Relaxed structures from a DFT study of B on Ge's site at the 30° Shockley partial in Ge (Fd-3m)

They can include metastable forms and reference structures, such as a clean host or a free molecule. Learned potentials proposed many of the starting structures, and made any amorphous part.

The defect in the dipole's cell (BGe575, charge +1), relaxed in r2SCAN:
576
Lattice="21.4749 -19.7064 0.976 20.3655 19.7064 -0.8394 0 0 16.0607" pbc="T T T"
Ge 12.512 9.424 -0.338
Ge 28.776 10.248 -0.285
Ge 17.221 6.146 -0.165
Ge 26.501 6.959 -0.194
Ge 19.521 9.421 -0.155
Ge 26.474 9.411 -0.203
Ge 14.85 10.236 -0.217
Ge 21.842 10.234 -0.152
Ge 14.877 12.708 -0.191
Ge 24.165 13.514 -0.151
Ge 21.948 2.862 -0.054
Ge 17.278 3.685 -0.095
Ge 24.255 3.685 -0.082
Ge 24.192 6.141 -0.14
Ge 19.544 6.959 -0.139
Ge 21.849 12.696 -0.121
Ge 17.213 13.525 -0.132
Ge 17.271 15.99 -0.05
Ge 24.202 15.973 -0.08
Ge 19.612 16.814 -0.028
Ge 19.748 -0.417 0.087
Ge 15.198 0.402 0.073
Ge 22.049 0.404 0.064
Ge 12.932 -0.433 0.152
Ge 12.97 -2.905 0.286
Ge 26.899 -2.859 0.268
Ge 29.333 -6.942 0.426
Ge 10.751 -6.312 0.457
Ge 31.667 -6.081 0.527
Ge 10.74 -3.903 0.456
Ge 31.676 -3.582 0.464
Ge 8.411 -7.026 0.578
Ge 6.139 -2.895 0.695
Ge 34.044 -2.811 0.875
Ge 6.202 -0.409 0.871
Ge 3.944 0.431 0.974
Ge 41.282 -0.419 1.108
Ge 38.993 0.422 1.17
Ge 4.227 2.89 1.205
Ge 34.269 -0.356 1.329
Ge 6.597 3.69 1.28
Ge 34.577 3.752 1.418
Ge 6.646 6.158 1.37
Ge 34.578 6.19 1.531
Ge 8.995 6.943 1.58
Ge 11.345 10.273 1.64
Ge 32.268 3.012 1.706
Ge 13.709 6.137 1.745
Ge 29.97 7.003 1.663
Ge 29.949 9.441 1.689
Ge 9.597 -0.657 1.79
Ge 11.43 2.809 1.752
Ge 13.752 3.67 1.832
Ge 27.746 3.698 1.843
Ge 27.677 6.153 1.801
Ge 16.037 6.959 1.826
Ge 16.025 9.425 1.805
Ge 18.354 10.241 1.849
Ge 25.314 10.225 1.813
Ge 25.312 12.678 1.838
Ge 18.459 2.862 1.937
Ge 25.442 2.87 1.919
Ge 20.774 3.68 1.941
Ge 20.712 6.14 1.879
Ge 23.027 6.954 1.868
Ge 23.001 9.412 1.853
Ge 18.369 12.706 1.881
Ge 20.696 13.521 1.895
Ge 30.102 -0.388 2.019
Ge 25.562 0.412 2.019
Ge 20.748 15.982 1.975
Ge 23.07 16.809 1.95
Ge 16.286 -0.423 2.133
Ge 23.26 -0.414 2.061
Ge 11.746 0.382 2.133
Ge 18.588 0.405 2.092
Ge 18.715 -16.81 2.173
Ge 21.049 -15.987 2.161
Ge 21.073 -3.689 2.211
Ge 16.422 -2.882 2.226
Ge 23.387 -2.871 2.215
Ge 21.132 -13.528 2.252
Ge 16.521 -12.701 2.301
Ge 23.459 -12.71 2.266
Ge 16.526 -10.248 2.334
Ge 23.481 -10.246 2.3
Ge 18.836 -9.425 2.296
Ge 25.81 -9.431 2.346
Ge 18.816 -6.968 2.283
Ge 25.802 -6.966 2.326
Ge 14.175 -6.176 2.345
Ge 21.13 -6.148 2.272
Ge 14.128 -3.719 2.29
Ge 28.091 -3.676 2.321
Ge 11.911 -9.495 2.439
Ge 28.131 -6.143 2.406
Ge 9.581 -3.014 2.429
Ge 30.411 -2.815 2.399
Ge 32.248 0.657 2.357
Ge 30.492 -10.276 2.511
Ge 11.889 -7.049 2.47
Ge 32.842 -6.946 2.57
Ge 7.255 -6.22 2.605
Ge 7.274 -3.78 2.65
Ge 35.188 -6.156 2.779
Ge 7.575 0.376 2.798
Ge 35.234 -3.686 2.868
Ge 37.603 -2.891 2.945
Ge 2.824 -0.423 2.972
Ge 0.536 0.419 3.037
Ge 37.888 -0.434 3.175
Ge 35.63 0.405 3.273
Ge 7.794 2.825 3.271
Ge 35.689 2.891 3.418
Ge 10.173 6.082 3.623
Ge 33.439 6.999 3.564
Ge 10.167 3.585 3.685
Ge 31.113 3.885 3.688
Ge 31.097 6.291 3.691
Ge 12.508 6.94 3.724
Ge 12.512 9.426 3.678
Ge 28.794 10.232 3.727
Ge 26.512 6.963 3.817
Ge 26.482 9.416 3.809
Ge 14.847 10.245 3.799
Ge 14.867 12.721 3.829
Ge 14.949 2.852 3.883
Ge 28.882 2.893 3.865
Ge 17.273 3.677 3.923
Ge 24.269 3.682 3.927
Ge 17.216 6.14 3.851
Ge 24.203 6.141 3.872
Ge 19.539 6.957 3.878
Ge 19.521 9.421 3.86
Ge 21.843 10.236 3.863
Ge 21.856 12.698 3.892
Ge 17.208 13.522 3.893
Ge 24.176 13.514 3.862
Ge 24.222 15.976 3.931
Ge 28.915 0.422 4
Ge 21.96 2.865 3.957
Ge 17.263 15.985 3.983
Ge 19.599 16.811 3.996
Ge 19.798 -0.413 4.089
Ge 26.649 -0.411 4.08
Ge 15.074 0.398 4.121
Ge 22.099 0.407 4.066
Ge 22.197 -16.813 4.167
Ge 17.625 -15.982 4.226
Ge 24.541 -15.986 4.19
Ge 17.597 -3.697 4.234
Ge 24.566 -3.692 4.248
Ge 19.901 -2.871 4.207
Ge 12.765 -0.459 4.23
Ge 17.668 -13.524 4.296
Ge 24.616 -13.524 4.278
Ge 19.982 -12.705 4.269
Ge 26.956 -12.714 4.342
Ge 19.996 -10.244 4.302
Ge 22.315 -9.427 4.304
Ge 15.348 -6.978 4.343
Ge 22.297 -6.966 4.289
Ge 17.654 -6.154 4.291
Ge 24.619 -6.153 4.317
Ge 12.972 -2.909 4.307
Ge 26.882 -2.861 4.288
Ge 13.073 -10.276 4.432
Ge 26.986 -10.243 4.368
Ge 15.371 -9.431 4.351
Ge 29.336 -6.945 4.441
Ge 29.325 -9.43 4.489
Ge 10.707 -6.189 4.475
Ge 31.674 -6.091 4.539
Ge 10.684 -3.723 4.485
Ge 31.688 -3.597 4.475
Ge 8.408 -7.026 4.594
Ge 6.182 -2.925 4.701
Ge 6.396 -0.457 4.818
Ge 34.076 -2.848 4.879
Ge 4.091 0.41 4.938
Ge 32.313 0.642 4.927
Ge 41.22 -0.423 5.172
Ge 4.237 2.88 5.208
Ge 34.451 -0.416 5.262
Ge 38.931 0.417 5.251
Ge 6.604 3.68 5.275
Ge 6.654 6.151 5.374
Ge 34.594 3.767 5.484
Ge 32.296 2.992 5.602
Ge 34.595 6.205 5.553
Ge 8.999 6.94 5.59
Ge 29.96 7.014 5.738
Ge 29.946 9.451 5.735
Ge 11.344 10.273 5.657
Ge 11.4 2.791 5.781
Ge 13.698 6.124 5.764
Ge 27.666 6.157 5.826
Ge 16.03 6.95 5.841
Ge 16.023 9.419 5.816
Ge 25.315 10.221 5.829
Ge 30.272 -0.364 5.93
Ge 18.469 2.864 5.949
Ge 13.735 3.651 5.851
Ge 27.717 3.703 5.871
Ge 20.716 6.141 5.892
Ge 23.031 6.953 5.879
Ge 23.002 9.41 5.866
Ge 18.353 10.235 5.865
Ge 18.373 12.701 5.897
Ge 25.308 12.673 5.859
Ge 20.701 13.519 5.908
Ge 25.423 2.87 5.951
Ge 20.784 3.681 5.955
Ge 20.756 15.98 5.986
Ge 23.081 16.81 5.957
Ge 16.326 -0.422 6.099
Ge 23.232 -0.415 6.11
Ge 18.618 0.407 6.074
Ge 25.524 0.412 6.086
Ge 18.742 -16.815 6.227
Ge 21.066 -15.985 6.197
Ge 21.07 -3.689 6.229
Ge 16.428 -2.88 6.233
Ge 23.382 -2.872 6.234
Ge 21.13 -13.523 6.274
Ge 16.533 -12.689 6.321
Ge 23.457 -12.703 6.286
Ge 23.483 -10.239 6.317
Ge 18.84 -9.422 6.315
Ge 18.815 -6.965 6.303
Ge 25.81 -6.957 6.34
Ge 21.128 -6.149 6.291
Ge 14.135 -3.719 6.312
Ge 28.108 -3.659 6.332
Ge 11.574 0.354 6.254
Ge 16.529 -10.238 6.352
Ge 11.903 -9.473 6.444
Ge 25.814 -9.424 6.364
Ge 11.889 -7.035 6.441
Ge 14.182 -6.175 6.356
Ge 28.142 -6.131 6.417
Ge 30.442 -2.799 6.402
Ge 30.492 -10.279 6.525
Ge 32.836 -6.945 6.592
Ge 7.249 -6.226 6.626
Ge 9.552 -3.011 6.579
Ge 7.252 -3.788 6.698
Ge 35.179 -6.151 6.809
Ge 35.219 -3.678 6.913
Ge 2.893 -0.421 6.932
Ge 7.392 0.412 6.92
Ge 37.579 -2.88 6.973
Ge 0.603 0.421 7.012
Ge 9.529 -0.655 7.25
Ge 37.735 -0.411 7.247
Ge 7.759 2.846 7.302
Ge 35.433 0.455 7.374
Ge 35.649 2.92 7.518
Ge 10.164 6.086 7.642
Ge 33.442 7.001 7.586
Ge 10.15 3.592 7.705
Ge 31.17 3.703 7.694
Ge 31.144 6.163 7.698
Ge 12.502 6.939 7.74
Ge 12.511 9.424 7.692
Ge 28.777 10.25 7.748
Ge 26.501 6.958 7.841
Ge 26.476 9.41 7.829
Ge 14.85 10.236 7.812
Ge 14.877 12.707 7.838
Ge 14.963 2.852 7.894
Ge 28.882 2.895 7.878
Ge 17.28 3.685 7.935
Ge 17.222 6.146 7.864
Ge 24.193 6.141 7.892
Ge 19.545 6.959 7.892
Ge 19.522 9.421 7.877
Ge 21.843 10.234 7.878
Ge 21.85 12.696 7.91
Ge 17.212 13.527 7.904
Ge 24.166 13.513 7.879
Ge 29.086 0.447 7.959
Ge 21.954 2.863 7.98
Ge 24.263 3.685 7.956
Ge 17.269 15.993 7.994
Ge 24.203 15.972 7.951
Ge 19.61 16.815 8.005
Ge 19.751 -0.415 8.118
Ge 26.776 -0.407 8.064
Ge 15.198 0.401 8.103
Ge 22.052 0.405 8.097
Ge 22.211 -16.813 8.196
Ge 24.554 -15.988 8.204
Ge 19.893 -2.873 8.225
Ge 12.932 -0.433 8.183
Ge 17.605 -15.984 8.256
Ge 17.658 -13.523 8.325
Ge 24.623 -13.525 8.288
Ge 19.977 -12.706 8.29
Ge 19.997 -10.245 8.32
Ge 22.316 -9.426 8.321
Ge 22.303 -6.963 8.305
Ge 17.643 -6.153 8.309
Ge 24.626 -6.147 8.331
Ge 17.589 -3.694 8.252
Ge 24.573 -3.685 8.261
Ge 12.97 -2.906 8.317
Ge 26.896 -2.861 8.301
Ge 26.964 -12.721 8.352
Ge 26.988 -10.247 8.382
Ge 15.366 -9.437 8.373
Ge 15.337 -6.983 8.363
Ge 13.056 -10.259 8.451
Ge 29.325 -9.43 8.504
Ge 29.331 -6.944 8.458
Ge 10.754 -6.318 8.495
Ge 10.742 -3.907 8.49
Ge 31.674 -3.585 8.5
Ge 8.411 -7.025 8.61
Ge 31.666 -6.084 8.559
Ge 6.14 -2.896 8.726
Ge 34.043 -2.809 8.922
Ge 6.203 -0.409 8.901
Ge 3.945 0.431 9.004
Ge 41.282 -0.418 9.146
Ge 38.993 0.425 9.217
Ge 4.228 2.89 9.235
Ge 6.597 3.689 9.309
Ge 34.275 -0.355 9.414
Ge 6.646 6.157 9.4
Ge 34.584 3.758 9.613
Ge 34.579 6.196 9.585
Ge 8.995 6.942 9.61
Ge 29.967 7.007 9.706
Ge 29.948 9.444 9.725
Ge 11.345 10.271 9.67
Ge 9.597 -0.658 9.819
Ge 11.431 2.809 9.781
Ge 32.267 3.016 9.754
Ge 13.709 6.137 9.775
Ge 27.677 6.152 9.837
Ge 16.025 9.425 9.834
Ge 25.315 10.225 9.844
Ge 13.752 3.669 9.861
Ge 27.75 3.698 9.911
Ge 20.712 6.139 9.91
Ge 16.037 6.958 9.856
Ge 23.028 6.954 9.9
Ge 23.001 9.411 9.884
Ge 18.353 10.241 9.88
Ge 18.369 12.707 9.914
Ge 25.312 12.678 9.869
Ge 20.696 13.521 9.925
Ge 18.46 2.862 9.968
Ge 25.446 2.87 9.966
Ge 20.775 3.679 9.973
Ge 20.748 15.983 10.007
Ge 23.071 16.809 9.981
Ge 23.263 -0.413 10.094
Ge 30.106 -0.387 10.06
Ge 18.588 0.405 10.123
Ge 25.567 0.412 10.055
Ge 21.048 -15.988 10.22
Ge 21.074 -3.688 10.242
Ge 23.388 -2.87 10.247
Ge 16.286 -0.423 10.164
Ge 11.746 0.382 10.162
Ge 18.713 -16.81 10.265
Ge 21.133 -13.528 10.289
Ge 23.46 -12.71 10.299
Ge 23.481 -10.246 10.333
Ge 18.837 -9.425 10.33
Ge 18.817 -6.967 10.315
Ge 21.13 -6.148 10.303
Ge 14.128 -3.718 10.323
Ge 16.422 -2.882 10.258
Ge 16.522 -12.699 10.353
Ge 16.528 -10.247 10.371
Ge 25.81 -9.431 10.378
Ge 25.802 -6.966 10.357
Ge 14.175 -6.176 10.381
Ge 28.13 -6.143 10.438
Ge 28.091 -3.677 10.353
Ge 30.41 -2.816 10.432
Ge 32.246 0.665 10.407
Ge 30.492 -10.277 10.541
Ge 11.912 -9.495 10.505
Ge 11.889 -7.048 10.517
Ge 9.582 -3.014 10.461
Ge 32.841 -6.948 10.602
Ge 7.256 -6.22 10.637
Ge 7.275 -3.78 10.68
Ge 35.189 -6.164 10.809
Ge 7.577 0.376 10.827
Ge 35.235 -3.698 10.902
Ge 37.589 -2.866 10.979
Ge 2.828 -0.423 11.004
Ge 0.542 0.421 11.072
Ge 37.857 -0.399 11.217
Ge 7.796 2.824 11.3
Ge 35.613 0.496 11.359
Ge 35.554 3.004 11.747
Ge 10.169 3.585 11.714
Ge 10.173 6.082 11.653
Ge 31.108 6.285 11.72
Ge 33.465 6.945 11.653
Ge 12.512 9.425 11.708
Ge 31.172 3.882 11.771
Ge 12.508 6.939 11.755
Ge 26.48 9.417 11.841
Ge 14.849 10.243 11.83
Ge 28.794 10.231 11.763
Ge 14.947 2.853 11.913
Ge 28.927 2.895 11.921
Ge 17.215 6.141 11.881
Ge 24.204 6.14 11.905
Ge 19.538 6.956 11.908
Ge 26.513 6.964 11.853
Ge 19.521 9.42 11.89
Ge 21.842 10.236 11.893
Ge 14.87 12.717 11.859
Ge 21.856 12.698 11.922
Ge 17.205 13.532 11.922
Ge 24.176 13.514 11.892
Ge 28.926 0.425 12.043
Ge 21.957 2.863 11.99
Ge 17.271 3.678 11.953
Ge 24.264 3.682 11.964
Ge 17.256 16 12.012
Ge 24.223 15.976 11.96
Ge 19.597 16.815 12.026
Ge 19.797 -0.415 12.12
Ge 26.658 -0.408 12.115
Ge 22.098 0.406 12.097
Ge 22.212 -16.813 12.209
Ge 24.552 -15.985 12.224
Ge 19.899 -2.874 12.238
Ge 15.073 0.398 12.152
Ge 17.547 -15.986 12.298
Ge 17.668 -13.533 12.347
Ge 24.619 -13.523 12.31
Ge 19.979 -12.706 12.303
Ge 19.994 -10.247 12.335
Ge 22.313 -9.427 12.336
Ge 22.297 -6.967 12.321
Ge 17.652 -6.159 12.324
Ge 24.619 -6.151 12.349
Ge 17.596 -3.701 12.265
Ge 24.568 -3.691 12.279
Ge 12.971 -2.908 12.339
Ge 26.884 -2.858 12.32
Ge 12.764 -0.458 12.261
Ge 26.958 -12.713 12.373
Ge 26.986 -10.243 12.399
Ge 15.368 -9.438 12.389
Ge 15.347 -6.985 12.376
Ge 13.084 -10.318 12.486
Ge 29.325 -9.431 12.52
Ge 29.335 -6.947 12.472
Ge 10.704 -6.184 12.513
Ge 10.683 -3.719 12.518
Ge 31.685 -3.603 12.506
Ge 8.408 -7.027 12.627
Ge 31.671 -6.095 12.57
Ge 6.183 -2.925 12.731
Ge 6.399 -0.458 12.848
Ge 34.07 -2.867 12.904
Ge 4.096 0.41 12.968
Ge 32.353 0.71 12.977
Ge 41.219 -0.42 13.202
Ge 4.249 2.879 13.239
Ge 34.441 -0.448 13.288
Ge 38.935 0.433 13.282
Ge 6.611 3.681 13.305
Ge 6.655 6.152 13.404
B 34.575 3.773 13.529
Ge 32.572 3.086 13.61
Ge 34.593 5.9 13.573
Ge 9.001 6.941 13.62
Ge 11.344 10.273 13.687
Ge 11.4 2.792 13.812
Ge 13.697 6.125 13.795
Ge 29.971 7.005 13.771
Ge 16.023 9.419 13.848
Ge 29.948 9.442 13.766
Ge 13.735 3.651 13.881
Ge 27.724 3.702 13.903
Ge 20.715 6.14 13.922
Ge 27.673 6.157 13.857
Ge 16.03 6.95 13.872
Ge 23.029 6.954 13.909
Ge 23 9.411 13.897
Ge 18.352 10.236 13.893
Ge 25.313 10.222 13.859
Ge 18.373 12.702 13.922
Ge 25.306 12.673 13.89
Ge 20.7 13.519 13.937
Ge 30.306 -0.328 13.964
Ge 18.464 2.864 13.979
Ge 25.427 2.868 13.982
Ge 20.777 3.681 13.984
Ge 20.756 15.981 14.013
Ge 23.082 16.81 13.986
Ge 16.324 -0.423 14.13
Ge 23.229 -0.419 14.14
Ge 18.616 0.407 14.104
Ge 25.522 0.411 14.116
Ge 21.069 -15.981 14.227
Ge 18.743 -16.798 14.259
Ge 21.135 -13.521 14.304
Ge 23.46 -12.7 14.316
Ge 23.486 -10.236 14.348
Ge 18.818 -9.45 14.345
Ge 18.805 -6.986 14.334
Ge 21.119 -6.16 14.321
Ge 14.134 -3.72 14.342
Ge 21.065 -3.698 14.26
Ge 16.427 -2.882 14.263
Ge 23.378 -2.876 14.265
Ge 11.573 0.356 14.285
Ge 16.466 -12.753 14.35
Ge 16.505 -10.289 14.383
Ge 25.817 -9.42 14.394
Ge 25.815 -6.951 14.371
Ge 14.18 -6.176 14.386
Ge 28.148 -6.122 14.448
Ge 28.12 -3.646 14.362
Ge 30.455 -2.774 14.429
Ge 11.905 -9.481 14.476
Ge 11.889 -7.041 14.472
Ge 30.493 -10.279 14.556
Ge 32.836 -6.947 14.622
Ge 9.549 -3.005 14.609
Ge 7.247 -6.225 14.657
Ge 7.252 -3.788 14.729
Ge 35.181 -6.157 14.838
Ge 35.22 -3.687 14.936
Ge 37.57 -2.862 15.001
Ge 2.897 -0.421 14.961
Ge 0.608 0.422 15.039
Ge 7.391 0.414 14.951
Ge 9.528 -0.651 15.282
Ge 37.711 -0.385 15.267
Ge 7.761 2.847 15.334
Ge 35.517 3.017 15.265
Ge 35.411 0.515 15.352
Ge 33.469 6.94 15.555
Ge 10.151 3.592 15.737
Ge 31.237 3.684 15.66
Ge 10.164 6.086 15.673
Ge 31.161 6.145 15.729
Ge 12.503 6.939 15.772
Ge 14.962 2.852 15.925
Ge 28.928 2.9 15.885
Ge 29.086 0.452 15.982
Ge 26.777 -0.405 16.092
Ge 22.226 -16.812 16.214
Ge 24.564 -15.987 16.23
Ge 17.534 -15.99 16.251
Ge 17.656 -13.534 16.336
Ge 24.626 -13.524 16.318
Ge 19.971 -12.708 16.317
Ge 19.994 -10.249 16.347
Ge 22.302 -6.965 16.334
Ge 17.64 -6.159 16.338
Ge 17.587 -3.699 16.281
Ge 24.575 -3.685 16.29
Ge 19.891 -2.875 16.254
Ge 26.966 -12.719 16.382
Ge 26.99 -10.246 16.412
Ge 15.361 -9.446 16.395
Ge 22.314 -9.426 16.35
Ge 15.335 -6.992 16.39
Ge 24.626 -6.147 16.361
Ge 13.066 -10.306 16.459
Ge 29.326 -9.428 16.534
